Relaxed point defects in K2SmP2S7 (C2)

Each is one defect in a periodic cell, named by the atoms that it adds and removes. Nearby atoms may have rearranged, and its site needn't be the most stable one. Unless it was free, the lattice is the bulk crystal's, which may come from another functional.

S in place of one Sm atom (K8P8S29Sm3, charge -1), loosely relaxed in r2SCAN+rVV10:
48
Lattice="-0.3767 6.6941 -8.4775 0.3767 6.6941 8.4775 11.1004 3.3471 1.8567" pbc="T T T"
K 0.519 6.886 -6.326
P 4.188 6.828 -5.7
S 3.26 8.347 -4.804
K 6.366 9.731 -4.358
K 4.259 6.44 -2.308
S 7.658 5.061 -1.689
S 4.762 10.092 -1.59
S 7.61 11.817 -1.601
S 7.729 8.562 -1.274
P 0.692 10.036 -0.836
P 6.643 10.215 -0.831
P 0.622 3.169 -0.71
S 1.713 1.558 -0.586
S 1.801 8.361 -0.554
S 1.862 11.674 -0.595
S 10.602 13.383 -0.568
S 1.843 4.922 -0.507
S 10.598 6.76 -0.488
K 10.357 10.124 -0.204
S 3.524 4.316 0.56
S 4.941 7.449 0.58
Sm 7.672 6.468 0.774
S 4.829 13.825 0.773
Sm 7.58 13.277 0.907
Sm 3.561 10.029 1.007
S 6.434 3.904 1.077
S 6.434 10.568 1.184
K 0.557 6.768 2.119
S 9.23 8.335 2.347
S 3.284 5.098 2.464
P 4.511 6.851 2.471
S 0.56 10.137 2.527
S 9.307 15.06 2.474
S 9.255 5.019 2.616
S 9.374 11.75 2.553
S 0.187 3.492 2.735
P 10.472 13.44 2.792
P 10.336 6.711 2.887
S 3.447 11.831 3.154
S 6.244 6.462 3.421
S 3.394 8.247 3.401
S 6.452 13.222 3.524
K 7.093 9.883 4.158
K 4.741 6.749 6.251
S 5.192 9.976 6.638
S 8.106 8.507 7.235
P 6.977 10.172 7.567
K 10.727 10.032 8.364

S in place of one Sm atom (K8P8S29Sm3, charge -3), loosely relaxed in r2SCAN+rVV10:
48
Lattice="-0.3767 6.6941 -8.4775 0.3767 6.6941 8.4775 11.1004 3.3471 1.8567" pbc="T T T"
K 0.463 7.062 -6.723
P 4.348 6.74 -5.727
S 1.862 8.708 -4.475
S 3.829 8.263 -4.378
K 6.512 10.066 -4.402
K 4.224 5.994 -2.211
S 7.368 5.087 -1.796
S 4.733 10.191 -1.622
S 7.568 11.934 -1.632
S 7.689 8.666 -1.398
P 0.534 3.394 -1.104
S 1.492 5.145 -1.117
S 1.691 1.791 -0.904
P 0.713 10.116 -0.927
P 6.615 10.296 -0.894
S 1.894 8.49 -0.79
S 10.267 6.555 -0.746
K 10.497 10.231 -0.69
S 1.831 11.775 -0.622
S 10.504 13.512 -0.573
Sm 7.544 6.499 0.644
S 4.692 7.322 0.697
S 4.917 14.024 0.822
Sm 7.674 13.288 0.9
Sm 3.566 9.989 0.978
S 6.227 4.018 1.066
S 6.435 10.606 1.129
K 0.939 6.607 1.636
S 9.102 8.429 2.003
S 9.256 5.081 2.359
S 0.76 9.941 2.42
P 10.275 6.848 2.543
S 9.5 11.687 2.469
S 9.393 15.017 2.606
P 4.526 6.938 2.753
P 10.575 13.376 2.756
S 3.305 12.017 2.996
S 3.349 5.428 3.267
S 6.43 6.597 3.389
S 3.873 8.733 3.489
S 6.555 13.01 3.515
K 7.147 9.684 4.168
S 11.138 7.024 4.295
K 4.546 6.625 6.183
S 5.187 9.674 6.676
S 8.254 8.641 7.424
P 6.877 10.157 7.611
K 10.87 10.095 8.214

S in place of one Sm atom (K8P8S29Sm3, charge -2, atomic moments summing to 0.6 μB), loosely relaxed in r2SCAN+rVV10:
48
Lattice="-0.3767 6.6941 -8.4775 0.3767 6.6941 8.4775 11.1004 3.3471 1.8567" pbc="T T T"
K 0.344 6.847 -6.731
P 4.314 6.767 -5.878
S 3.733 8.516 -4.721
S 1.786 8.711 -4.496
K 6.631 10.098 -4.351
K 4.245 6.152 -2.271
S 7.361 5.148 -1.762
S 4.749 10.137 -1.637
S 7.578 11.887 -1.638
S 7.696 8.626 -1.323
S 1.584 5.084 -1.059
P 0.603 3.349 -1.047
P 0.699 10.073 -0.957
P 6.618 10.268 -0.867
S 1.709 1.716 -0.821
S 1.873 8.439 -0.81
S 10.303 6.552 -0.665
S 1.833 11.721 -0.681
S 10.49 13.435 -0.606
K 10.371 10.095 -0.42
Sm 7.581 6.483 0.718
S 4.721 7.315 0.696
S 4.894 13.972 0.678
Sm 7.679 13.319 0.838
Sm 3.56 9.961 0.954
S 6.324 3.966 1.1
S 6.412 10.614 1.148
K 0.885 6.614 1.657
S 9.188 8.387 2.176
S 9.298 5.059 2.441
S 0.748 9.96 2.388
S 0.173 3.621 2.51
S 9.436 11.707 2.477
S 9.394 15.017 2.522
P 10.366 6.785 2.609
P 4.526 6.97 2.747
P 10.557 13.368 2.725
S 3.298 12.078 2.99
S 3.312 5.494 3.274
S 6.421 6.617 3.409
S 3.879 8.771 3.477
S 6.492 13.21 3.475
K 7.105 9.738 4.193
K 4.529 6.676 6.135
S 5.156 9.774 6.714
S 8.231 8.652 7.335
P 6.882 10.192 7.606
K 10.878 10.084 8.172

S in place of one Sm atom (K8P8S29Sm3, charge +2, atomic moments summing to 0.7 μB), loosely relaxed in r2SCAN+rVV10:
48
Lattice="-0.3767 6.6941 -8.4775 0.3767 6.6941 8.4775 11.1004 3.3471 1.8567" pbc="T T T"
K 0.14 6.709 -6.336
P 4.048 7.015 -5.872
S 2.925 8.64 -5.458
S 5.884 6.962 -5.049
K 6.656 10.066 -4.269
S 0.361 3.579 -2.567
K 4.098 6.563 -2.309
S 7.222 5.202 -1.675
S 7.398 11.864 -1.583
S 4.654 9.904 -1.548
S 7.696 8.623 -1.16
P 0.572 10.013 -0.874
P 6.6 3.516 -0.758
P 6.503 10.227 -0.771
P 0.961 3.407 -0.721
S 1.705 8.338 -0.678
S 1.716 11.671 -0.591
S 10.424 13.393 -0.575
S 2.047 1.604 -0.354
K 10.374 10.153 -0.376
S 2.397 4.669 0.054
S 3.753 2.687 0.37
S 4.775 13.838 0.542
Sm 7.399 6.635 0.828
S 4.631 7.326 0.793
Sm 7.666 13.306 0.89
Sm 3.378 9.952 1.03
S 6.101 3.895 1.168
S 6.218 10.685 1.229
S 9.389 4.989 2.012
K 0.612 6.606 1.999
S 9.324 8.322 2.065
S 0.615 9.955 2.502
P 10.364 6.672 2.632
S 9.296 11.703 2.553
S 9.303 15.01 2.574
P 4.506 6.948 2.809
P 10.44 13.36 2.816
S 3.341 12.068 3.115
S 3.308 5.42 3.335
S 6.407 6.701 3.491
S 3.598 8.578 3.634
K 7.243 9.796 4.179
S 11.04 6.646 4.463
K 4.579 6.261 6.126
S 5.087 9.675 6.879
S 8.267 8.716 7.367
K 11.047 10.067 8.01

S in place of one P atom (K8P7S29Sm4, charge -1), loosely relaxed in r2SCAN+rVV10:
48
Lattice="-0.3767 6.6941 -8.4775 0.3767 6.6941 8.4775 11.1004 3.3471 1.8567" pbc="T T T"
K 0.375 6.701 -6.386
P 4.205 6.916 -5.74
S 3.339 8.565 -4.919
K 6.607 9.811 -4.298
K 4.205 6.455 -2.334
S 7.161 11.914 -1.763
S 4.686 9.753 -1.682
S 7.42 5.226 -1.615
S 0.455 9.985 -1.269
S 7.827 8.702 -1.168
P 0.673 3.372 -0.864
P 6.484 10.211 -0.888
P 6.609 3.559 -0.782
S 1.692 8.411 -0.823
S 1.8 1.72 -0.643
S 1.829 5.019 -0.554
S 10.527 6.671 -0.577
S 9.985 12.772 -0.643
S 2.16 11.998 -0.246
K 10.506 9.844 -0.056
S 4.765 7.283 0.666
S 4.834 14.073 0.748
Sm 7.575 13.208 0.793
Sm 7.608 6.624 0.874
Sm 3.351 10.054 0.9
Sm 3.511 3.244 1.06
S 6.25 10.632 1.118
S 6.333 3.994 1.214
K 0.679 6.76 2.004
S 0.62 10.027 2.291
S 9.344 15.035 2.297
S 0.634 3.326 2.499
S 9.351 5.043 2.536
S 9.313 11.744 2.542
S 9.315 8.334 2.562
P 10.456 13.389 2.613
P 4.491 6.929 2.667
P 10.491 6.696 2.797
S 3.305 5.317 3.045
S 3.453 11.992 3.187
S 6.354 6.663 3.448
S 3.605 8.547 3.491
S 6.461 13.32 3.468
K 6.752 9.899 4.175
K 4.514 6.422 6.169
S 5.13 9.91 6.933
S 8.244 8.703 7.348
K 11.094 9.945 8.361

S in place of one P atom (K8P7S29Sm4, charge -3), relaxed in r2SCAN+rVV10:
48
Lattice="-0.3767 6.6941 -8.4775 0.3767 6.6941 8.4775 11.1004 3.3471 1.8567" pbc="T T T"
K 0.259 6.558 -6.371
P 4.222 6.923 -5.714
S 3.364 8.591 -4.925
K 6.637 9.782 -4.269
S 0.915 9.818 -2.545
K 4.098 6.487 -2.318
S 4.705 9.748 -1.71
S 7.142 11.975 -1.666
S 7.404 5.277 -1.601
S 1.762 8.461 -1.201
S 7.828 8.787 -1.051
S 9.997 12.8 -0.981
P 0.678 3.399 -0.893
P 6.621 3.599 -0.762
P 6.43 10.276 -0.819
S 1.78 1.722 -0.743
S 10.502 6.783 -0.573
S 1.82 5.047 -0.517
S 2.251 12.13 -0.26
K 10.471 9.967 0.059
S 4.764 7.302 0.674
Sm 3.14 10.045 0.843
S 4.947 14.123 0.791
Sm 7.617 6.648 0.886
Sm 7.711 13.217 0.924
Sm 3.495 3.214 1.053
S 6.31 4.056 1.223
S 6.095 10.692 1.16
K 0.641 6.763 2.048
S 0.713 3.219 2.434
S 0.629 9.917 2.362
P 10.67 13.348 2.413
S 9.378 4.999 2.478
S 9.281 14.988 2.521
S 9.347 8.29 2.645
S 9.33 11.66 2.564
P 4.51 6.945 2.675
P 10.517 6.644 2.773
S 3.311 5.334 3.036
S 3.397 12.042 3.166
S 6.378 6.655 3.454
S 3.658 8.549 3.532
S 6.429 13.29 3.582
K 6.856 9.983 4.161
K 4.588 6.502 6.199
S 5.151 9.932 6.924
S 8.253 8.74 7.384
K 11.194 9.428 8.518

S in place of one P atom (K8P7S29Sm4, charge -2, atomic moments summing to 0.6 μB), loosely relaxed in r2SCAN+rVV10:
48
Lattice="-0.3767 6.6941 -8.4775 0.3767 6.6941 8.4775 11.1004 3.3471 1.8567" pbc="T T T"
K 0.24 6.528 -6.465
P 4.163 6.914 -5.733
S 3.346 8.588 -4.928
K 6.68 9.78 -4.256
S 1.254 9.906 -2.406
K 4.133 6.47 -2.309
S 4.754 9.855 -1.69
S 7.401 5.227 -1.594
S 7.361 11.929 -1.577
S 1.82 8.399 -1.128
S 7.82 8.719 -1.038
P 0.64 3.385 -0.895
P 6.581 3.564 -0.764
P 6.506 10.264 -0.782
S 10.374 13.188 -0.834
S 1.784 1.735 -0.732
S 10.486 6.743 -0.59
S 1.776 5.034 -0.525
S 2.054 11.949 -0.446
K 10.441 10.046 -0.065
S 4.766 7.324 0.686
S 4.842 14.066 0.76
Sm 7.604 6.61 0.896
Sm 3.188 10.01 0.88
Sm 7.641 13.27 0.998
Sm 3.467 3.23 1.051
S 6.284 3.997 1.229
S 6.109 10.685 1.185
K 0.551 6.723 2.101
S 0.672 9.875 2.325
S 0.675 3.198 2.446
S 9.323 11.658 2.448
P 10.693 13.326 2.389
S 9.349 4.988 2.495
S 9.302 14.965 2.491
S 9.321 8.277 2.615
P 4.501 6.941 2.688
P 10.491 6.635 2.777
S 3.276 5.347 3.029
S 3.324 12.035 3.112
S 6.361 6.609 3.465
S 3.682 8.571 3.532
S 6.38 13.29 3.559
K 6.883 9.939 4.17
K 4.595 6.458 6.202
S 5.111 9.922 6.923
S 8.197 8.695 7.377
K 10.99 9.792 8.494

One K vacancy (K19P20S70Sm10, charge -1), relaxed in r2SCAN+rVV10:
119
Lattice="11.1004 10.0412 1.8567 -11.477 3.3471 -10.3342 -10.7237 10.0412 6.6208" pbc="T T T"
Sm -8 6.557 -9.34
S -10.887 6.677 -7.905
S -2.167 11.663 -7.86
P -6.959 10.222 -7.669
S -8.149 8.621 -7.299
S -7.864 5.156 -6.889
S -5.113 9.931 -6.867
S -7.842 11.867 -6.87
K 0.303 13.4 -6.487
K -4.654 6.346 -6.096
K -4.563 13.171 -6.14
S -17.486 9.963 -5.342
S -14.746 11.871 -5.339
S -14.446 8.629 -4.925
P -15.634 10.229 -4.546
S -11.759 6.691 -4.282
S -11.703 13.356 -4.328
K -6.949 9.847 -4.205
K -6.924 16.532 -4.246
K -11.796 10.047 -3.871
K -11.778 16.723 -3.906
S -3.641 8.563 -3.47
S -6.377 13.289 -3.464
S -3.68 15.245 -3.492
S -3.485 1.718 -3.445
S -6.396 6.685 -3.447
S -17.42 13.964 -3.05
S -3.354 5.325 -3.046
S -3.312 12.014 -3.023
Sm -14.62 13.28 -2.838
P -10.463 13.372 -2.773
P -10.476 20.046 -2.779
P -10.486 6.694 -2.739
P -4.543 6.928 -2.67
P -4.529 13.596 -2.67
S -9.354 8.359 -2.465
S -15.893 10.614 -2.544
S -9.329 11.707 -2.536
S -9.315 15.024 -2.499
S -15.893 17.299 -2.52
S -9.332 18.387 -2.545
S -9.334 21.703 -2.53
S -0.641 9.983 -2.417
K -0.58 13.382 -2.075
K -0.676 6.704 -2.02
S 4.753 9.961 -1.595
S -6.357 3.897 -1.253
S -12.915 8.335 -1.183
S -6.298 10.655 -1.193
S -12.877 11.706 -1.192
S -12.891 15.022 -1.236
S -6.316 17.32 -1.213
S -12.878 18.387 -1.175
Sm -3.515 3.243 -1.053
Sm -3.464 9.942 -0.989
P -11.743 13.372 -0.972
P -17.694 13.546 -1.034
Sm -3.478 16.643 -0.998
P -11.742 20.053 -0.967
P 0.645 3.348 -0.93
Sm -7.617 6.586 -0.893
P 0.638 10.026 -0.877
Sm -7.621 13.285 -0.869
Sm -7.625 19.984 -0.887
P 6.603 10.183 -0.807
S -4.788 7.306 -0.66
S 1.813 11.651 -0.685
S -4.802 14.005 -0.671
S 1.776 15.096 -0.719
S 1.804 4.986 -0.636
S 1.761 8.349 -0.642
S -15.842 13.262 -0.264
K -10.455 10.05 0.19
K -10.43 16.74 0.175
S -1.782 1.681 0.631
S -1.793 4.992 0.586
S -1.777 11.695 0.635
S -10.49 13.36 0.58
S -10.489 20.05 0.581
S 4.792 7.278 0.667
S -1.787 8.377 0.718
S -1.781 15.056 0.677
P -6.572 10.243 0.805
P -6.579 16.928 0.792
P -0.645 3.343 0.864
P -0.637 10.038 0.926
P -0.655 16.727 0.922
Sm 3.509 9.965 0.959
S -7.795 21.991 1.13
S -7.765 8.643 1.166
S 6.338 10.608 1.193
S -7.758 15.32 1.174
S -4.725 9.971 1.607
S -7.461 11.882 1.612
S -4.729 16.674 1.59
S -7.48 18.56 1.592
K 0.668 6.706 2.031
K 0.731 13.396 1.951
K -4.178 6.489 2.334
K -4.16 13.205 2.342
K -4.269 20.001 2.359
S 0.608 10.036 2.478
S 0.598 16.704 2.47
P 4.539 13.586 2.612
S 3.367 11.977 3.039
S 6.393 13.325 3.412
S 3.653 15.221 3.44
S -11.305 13.401 4.123
K -6.55 9.861 4.273
K -6.52 16.571 4.276
K -11.446 10.055 4.567
S -6.009 13.291 5.009
S -3.274 15.194 5.006
S -2.975 11.954 5.435
S -2.977 18.584 5.441
P -4.162 13.556 5.809
S -8.964 11.708 5.917
S -0.253 16.67 6.011
Sm -3.121 16.602 7.493
